Relaxed structures from a DFT study of CoCp(CO)2 adsorbed on Si(100)-(2×1), with one OH and one H on each dimer, and every OH on the same side of the row

They can include metastable forms and reference structures, such as a clean host or a free molecule. Learned potentials proposed many of the starting structures, and made any amorphous part.

A slab (C7CoH29O6Si56), relaxed in r2SCAN+rVV10 with the first 32 atoms held:
99
Lattice="10.8715 0 0 0 10.8715 0 0 0 32" pbc="T T F"
H 0.806 0.806 5.006
H 6.239 0.804 5
H 1.912 1.912 5.006
H 7.35 1.914 5
H 3.524 3.524 5.006
H 8.957 3.522 5
H 4.63 4.63 5.006
H 10.068 4.632 5
H 0.804 6.239 5
H 6.242 6.242 5.006
H 7.348 7.348 5.006
H 1.914 7.35 5
H 3.522 8.957 5
H 8.959 8.959 5.006
H 4.632 10.068 5
H 10.066 10.066 5.006
Si 0 0 5.928
Si 5.436 0 5.928
Si 2.718 2.718 5.928
Si 8.154 2.718 5.928
Si 0 5.436 5.928
Si 5.436 5.436 5.928
Si 2.718 8.154 5.928
Si 8.154 8.154 5.928
Si 4.077 1.359 7.287
Si 9.513 1.359 7.287
Si 1.359 4.077 7.287
Si 6.795 4.077 7.287
Si 4.077 6.795 7.287
Si 9.513 6.795 7.287
Si 1.359 9.513 7.287
Si 6.795 9.513 7.287
Si 8.132 0.026 8.644
Si 5.462 2.705 8.644
Si 10.847 2.74 8.644
Si 8.166 5.41 8.644
Si 2.698 5.46 8.645
Si 0.03 8.136 8.642
Si 5.411 8.175 8.645
Si 2.735 10.841 8.642
Si 1.35 1.347 9.916
Si 4.087 4.09 9.928
Si 6.777 6.782 9.927
Si 9.525 9.522 9.915
Si 6.799 1.369 10.078
Si 9.504 4.074 10.077
Si 1.367 6.802 10.081
Si 4.07 9.505 10.082
Si 2.746 2.683 11.205
Si 8.185 8.124 11.199
Si 10.866 0.006 11.266
Si 5.42 5.447 11.292
Si 5.436 0.002 11.454
Si 8.153 2.721 11.496
Si 0.003 5.433 11.454
Si 2.726 8.146 11.505
Si 1.44 3.977 12.638
Si 6.879 9.42 12.632
Si 4.019 1.419 12.727
Si 9.45 6.851 12.716
Si 1.293 9.585 12.737
Si 9.574 1.298 12.774
Si 6.725 4.151 12.752
Si 4.128 6.728 12.822
Si 2.219 0.51 13.943
Si 0.525 2.244 13.946
Si 5.975 7.693 13.949
Si 10.36 8.654 13.924
Si 8.617 10.332 13.918
Si 4.929 3.214 13.953
Si 3.161 4.87 13.957
Si 7.661 5.948 13.953
H 2.592 0.148 15.346
H 8.062 5.591 15.345
H 10.695 8.297 15.336
H 5.282 2.833 15.355
O 2.435 5.056 15.44
O 7.974 10.596 15.442
O 0.126 2.754 15.474
O 5.632 8.3 15.464
H 6.252 8.993 15.73
H 0.712 3.443 15.814
H 2.743 8.079 15.792
H 8.502 0.25 16.051
H 2.917 5.484 16.177
C 2.616 8.059 16.864
H 0.754 6.881 17.163
O 6.079 5.84 17.474
C 1.576 7.44 17.583
H 4.431 9.148 17.57
C 5.008 6.169 17.731
C 3.517 8.635 17.821
Co 3.399 6.608 18.148
C 3.04 5.037 18.743
C 1.826 7.646 18.987
O 2.796 3.985 19.137
C 3.004 8.417 19.13
H 1.213 7.267 19.79
H 3.453 8.74 20.055

A slab (C7CoH29O6Si56), relaxed in r2SCAN+rVV10 with the first 32 atoms held:
99
Lattice="10.8715 0 0 0 10.8715 0 0 0 32" pbc="T T F"
H 0.806 0.806 5.006
H 6.239 0.804 5
H 1.912 1.912 5.006
H 7.35 1.914 5
H 3.524 3.524 5.006
H 8.957 3.522 5
H 4.63 4.63 5.006
H 10.068 4.632 5
H 0.804 6.239 5
H 6.242 6.242 5.006
H 7.348 7.348 5.006
H 1.914 7.35 5
H 3.522 8.957 5
H 8.959 8.959 5.006
H 4.632 10.068 5
H 10.066 10.066 5.006
Si 0 0 5.928
Si 5.436 0 5.928
Si 2.718 2.718 5.928
Si 8.154 2.718 5.928
Si 0 5.436 5.928
Si 5.436 5.436 5.928
Si 2.718 8.154 5.928
Si 8.154 8.154 5.928
Si 4.077 1.359 7.287
Si 9.513 1.359 7.287
Si 1.359 4.077 7.287
Si 6.795 4.077 7.287
Si 4.077 6.795 7.287
Si 9.513 6.795 7.287
Si 1.359 9.513 7.287
Si 6.795 9.513 7.287
Si 8.133 0.024 8.643
Si 5.467 2.696 8.642
Si 10.847 2.739 8.642
Si 8.166 5.416 8.646
Si 2.698 5.46 8.641
Si 0.022 8.14 8.646
Si 5.413 8.174 8.646
Si 2.74 10.84 8.643
Si 1.352 1.346 9.912
Si 4.091 4.084 9.912
Si 6.784 6.793 9.936
Si 9.514 9.525 9.93
Si 6.801 1.357 10.083
Si 9.505 4.075 10.074
Si 1.369 6.806 10.073
Si 4.078 9.506 10.086
Si 2.75 2.687 11.193
Si 8.164 8.148 11.237
Si 0.002 0.005 11.266
Si 5.425 5.436 11.271
Si 0.004 5.441 11.444
Si 8.161 2.712 11.488
Si 2.727 8.146 11.498
Si 5.448 10.86 11.476
Si 1.444 3.986 12.621
Si 4.017 1.418 12.711
Si 6.731 4.141 12.734
Si 9.462 6.864 12.711
Si 6.867 9.424 12.726
Si 1.296 9.581 12.74
Si 9.584 1.296 12.771
Si 4.133 6.714 12.788
Si 2.224 0.511 13.935
Si 0.541 2.252 13.926
Si 4.929 3.211 13.93
Si 3.169 4.873 13.938
Si 7.679 5.935 13.922
Si 10.373 8.652 13.947
Si 5.953 7.634 13.978
Si 8.643 10.351 13.963
H 2.598 0.164 15.34
H 5.269 2.828 15.335
H 8.087 5.562 15.307
H 10.733 8.272 15.347
O 2.483 5.074 15.444
O 0.189 2.812 15.456
O 5.484 8.013 15.525
O 8.078 10.702 15.493
H 0.808 3.502 15.737
H 8.212 2.946 15.826
H 8.665 0.33 16.069
H 6.154 8.429 16.078
H 3.078 5.248 16.185
C 8.123 2.994 16.9
H 6.285 1.812 17.33
H 9.816 4.317 17.477
C 7.109 2.404 17.698
O 4.245 4.965 17.745
C 8.969 3.721 17.777
C 5.377 4.741 17.832
O 7.606 7.256 17.766
C 7.392 6.127 17.854
Co 7.051 4.451 17.959
C 7.369 2.713 19.081
C 8.515 3.524 19.13
H 6.767 2.401 19.919
H 8.961 3.954 20.013

A slab (C7CoH29O6Si56), relaxed in r2SCAN+rVV10 with the first 32 atoms held:
99
Lattice="10.8715 0 0 0 10.8715 0 0 0 32" pbc="T T F"
H 0.806 0.806 5.006
H 6.239 0.804 5
H 1.912 1.912 5.006
H 7.35 1.914 5
H 3.524 3.524 5.006
H 8.957 3.522 5
H 4.63 4.63 5.006
H 10.068 4.632 5
H 0.804 6.239 5
H 6.242 6.242 5.006
H 7.348 7.348 5.006
H 1.914 7.35 5
H 3.522 8.957 5
H 8.959 8.959 5.006
H 4.632 10.068 5
H 10.066 10.066 5.006
Si 0 0 5.928
Si 5.436 0 5.928
Si 2.718 2.718 5.928
Si 8.154 2.718 5.928
Si 0 5.436 5.928
Si 5.436 5.436 5.928
Si 2.718 8.154 5.928
Si 8.154 8.154 5.928
Si 4.077 1.359 7.287
Si 9.513 1.359 7.287
Si 1.359 4.077 7.287
Si 6.795 4.077 7.287
Si 4.077 6.795 7.287
Si 9.513 6.795 7.287
Si 1.359 9.513 7.287
Si 6.795 9.513 7.287
Si 8.129 0.022 8.644
Si 5.448 2.693 8.644
Si 10.852 2.742 8.645
Si 8.184 5.419 8.642
Si 2.693 5.457 8.645
Si 0.018 8.123 8.641
Si 5.414 8.18 8.643
Si 2.744 10.859 8.644
Si 1.37 1.373 9.929
Si 4.058 4.064 9.928
Si 6.807 6.805 9.915
Si 9.504 9.5 9.915
Si 6.785 1.356 10.077
Si 9.522 4.085 10.081
Si 1.352 6.788 10.082
Si 4.081 9.523 10.079
Si 5.467 5.407 11.199
Si 0.029 10.835 11.203
Si 2.702 2.73 11.294
Si 8.147 8.16 11.266
Si 5.434 0.003 11.497
Si 8.156 2.716 11.451
Si 0.009 5.428 11.506
Si 2.718 8.156 11.455
Si 9.593 1.258 12.632
Si 4.161 6.701 12.633
Si 6.733 4.133 12.715
Si 9.447 6.868 12.736
Si 1.3 9.574 12.727
Si 4.006 1.433 12.755
Si 1.41 4.011 12.826
Si 6.856 9.452 12.774
Si 7.643 5.936 13.924
Si 5.9 7.613 13.918
Si 10.372 8.665 13.943
Si 8.679 10.399 13.944
Si 2.209 0.497 13.956
Si 0.437 2.152 13.956
Si 4.946 3.229 13.953
Si 3.26 4.975 13.952
H 5.356 2.875 15.343
H 7.981 5.578 15.335
H 10.746 8.303 15.346
H 2.559 0.114 15.358
O 10.568 2.335 15.433
O 5.256 7.877 15.442
O 8.285 0.045 15.472
O 2.921 5.582 15.468
H 3.533 6.285 15.725
H 8.868 0.743 15.8
H 0.076 5.396 15.842
H 5.782 8.407 16.05
H 0.17 2.753 16.18
C 10.816 5.35 16.912
H 8.914 4.23 17.174
O 3.279 2.967 17.31
C 2.242 3.34 17.638
C 9.754 4.747 17.61
H 1.794 6.361 17.648
C 0.864 5.872 17.885
Co 0.679 3.838 18.152
C 0.303 2.283 18.775
C 10.014 4.899 19.018
O 0.049 1.241 19.19
C 0.346 5.629 19.185
H 9.39 4.516 19.812
H 0.803 5.908 20.12

A slab (C7CoH29O6Si56), relaxed in r2SCAN+rVV10 with the first 32 atoms held:
99
Lattice="10.8715 0 0 0 10.8715 0 0 0 32" pbc="T T F"
H 0.806 0.806 5.006
H 6.239 0.804 5
H 1.912 1.912 5.006
H 7.35 1.914 5
H 3.524 3.524 5.006
H 8.957 3.522 5
H 4.63 4.63 5.006
H 10.068 4.632 5
H 0.804 6.239 5
H 6.242 6.242 5.006
H 7.348 7.348 5.006
H 1.914 7.35 5
H 3.522 8.957 5
H 8.959 8.959 5.006
H 4.632 10.068 5
H 10.066 10.066 5.006
Si 0 0 5.928
Si 5.436 0 5.928
Si 2.718 2.718 5.928
Si 8.154 2.718 5.928
Si 0 5.436 5.928
Si 5.436 5.436 5.928
Si 2.718 8.154 5.928
Si 8.154 8.154 5.928
Si 4.077 1.359 7.287
Si 9.513 1.359 7.287
Si 1.359 4.077 7.287
Si 6.795 4.077 7.287
Si 4.077 6.795 7.287
Si 9.513 6.795 7.287
Si 1.359 9.513 7.287
Si 6.795 9.513 7.287
Si 8.128 0.022 8.642
Si 5.447 2.698 8.646
Si 10.851 2.743 8.641
Si 8.175 5.423 8.646
Si 2.694 5.457 8.646
Si 0.022 8.123 8.643
Si 5.414 8.178 8.643
Si 2.748 10.85 8.642
Si 1.372 1.366 9.912
Si 4.065 4.075 9.935
Si 6.794 6.806 9.93
Si 9.503 9.499 9.911
Si 6.785 1.357 10.074
Si 9.521 4.088 10.074
Si 1.359 6.788 10.086
Si 4.082 9.511 10.083
Si 5.445 5.429 11.237
Si 0.029 10.84 11.192
Si 2.705 2.718 11.271
Si 8.153 8.158 11.267
Si 8.155 2.724 11.443
Si 0.007 5.43 11.498
Si 2.728 8.143 11.475
Si 5.44 10.866 11.489
Si 9.594 1.267 12.62
Si 4.01 1.423 12.735
Si 6.742 4.146 12.712
Si 4.147 6.705 12.724
Si 9.447 6.864 12.74
Si 1.295 9.571 12.71
Si 1.413 3.997 12.788
Si 6.863 9.45 12.771
Si 2.204 0.495 13.928
Si 0.445 2.157 13.936
Si 4.958 3.218 13.924
Si 7.653 5.934 13.947
Si 10.374 8.666 13.936
Si 8.69 10.406 13.927
Si 3.232 4.918 13.978
Si 5.921 7.632 13.962
H 2.539 0.111 15.333
H 5.367 2.847 15.309
H 8.012 5.555 15.348
H 10.75 8.319 15.34
O 10.626 2.359 15.44
O 8.335 0.095 15.456
O 2.764 5.301 15.523
O 5.353 7.981 15.492
H 8.955 0.784 15.737
H 5.317 0.197 15.793
H 3.431 5.727 16.072
H 5.929 8.496 16.065
H 0.341 2.55 16.183
C 5.27 0.253 16.869
H 7.009 1.542 17.377
H 3.423 9.983 17.371
C 6.16 0.967 17.711
C 4.272 10.56 17.706
C 2.594 2.059 17.847
O 1.466 2.304 17.773
O 4.869 4.532 17.78
C 4.635 3.408 17.859
Co 4.264 1.736 17.953
C 4.585 0 19.076
C 5.748 0.789 19.079
H 6.232 1.216 19.943
H 4.006 10.577 19.937

A slab (C7CoH29O6Si56), relaxed in r2SCAN+rVV10 with the first 32 atoms held:
99
Lattice="10.8715 0 0 0 10.8715 0 0 0 32" pbc="T T F"
H 0.806 0.806 5.006
H 6.239 0.804 5
H 1.912 1.912 5.006
H 7.35 1.914 5
H 3.524 3.524 5.006
H 8.957 3.522 5
H 4.63 4.63 5.006
H 10.068 4.632 5
H 0.804 6.239 5
H 6.242 6.242 5.006
H 7.348 7.348 5.006
H 1.914 7.35 5
H 3.522 8.957 5
H 8.959 8.959 5.006
H 4.632 10.068 5
H 10.066 10.066 5.006
Si 0 0 5.928
Si 5.436 0 5.928
Si 2.718 2.718 5.928
Si 8.154 2.718 5.928
Si 0 5.436 5.928
Si 5.436 5.436 5.928
Si 2.718 8.154 5.928
Si 8.154 8.154 5.928
Si 4.077 1.359 7.287
Si 9.513 1.359 7.287
Si 1.359 4.077 7.287
Si 6.795 4.077 7.287
Si 4.077 6.795 7.287
Si 9.513 6.795 7.287
Si 1.359 9.513 7.287
Si 6.795 9.513 7.287
Si 8.13 0.023 8.643
Si 5.454 2.698 8.648
Si 10.863 2.736 8.645
Si 8.168 5.42 8.643
Si 2.692 5.46 8.646
Si 0.022 8.128 8.644
Si 5.422 8.161 8.641
Si 2.737 10.863 8.641
Si 1.381 1.378 9.95
Si 4.067 4.077 9.93
Si 9.509 9.508 9.917
Si 6.785 6.781 9.95
Si 4.079 9.51 10.042
Si 6.795 1.363 10.079
Si 9.518 4.082 10.052
Si 1.356 6.792 10.086
Si 0.014 10.86 11.223
Si 2.741 2.741 11.303
Si 5.419 5.407 11.274
Si 8.161 8.145 11.253
Si 2.727 8.174 11.448
Si 5.434 10.844 11.446
Si 8.173 2.734 11.451
Si 10.855 5.426 11.474
Si 9.589 1.282 12.685
Si 4.028 1.383 12.724
Si 6.754 4.144 12.73
Si 4.153 6.765 12.706
Si 9.447 6.86 12.742
Si 6.869 9.447 12.727
Si 1.298 9.583 12.714
Si 1.379 3.998 12.761
Si 10.38 8.661 13.929
Si 8.676 10.371 13.925
Si 2.221 0.488 13.953
Si 0.468 2.172 13.979
Si 2.796 5.378 14.023
Si 7.651 5.949 13.96
Si 5.934 7.666 13.959
Si 5.488 2.669 14.056
H 6.475 1.709 14.613
O 1.796 6.3 14.949
O 3.727 4.501 15.084
H 2.565 0.069 15.343
C 4.41 3.405 15.44
H 8.011 5.578 15.363
H 10.714 8.351 15.35
O 10.71 2.449 15.49
H 2.198 6.989 15.487
O 5.378 8.079 15.475
O 8.232 10.769 15.483
H 8.836 0.504 15.927
H 5.443 0.162 16.015
H 6.004 8.531 16.05
H 0.374 2.942 16.126
H 7.014 2.185 16.837
C 5.297 0.756 16.904
Co 4.219 2.568 16.996
C 6.133 1.824 17.343
C 2.723 3.317 17.26
O 1.674 3.787 17.407
C 4.235 0.627 17.832
H 3.418 10.796 17.771
C 5.596 2.348 18.552
C 4.426 1.602 18.855
H 5.997 3.168 19.126
H 3.761 1.78 19.686
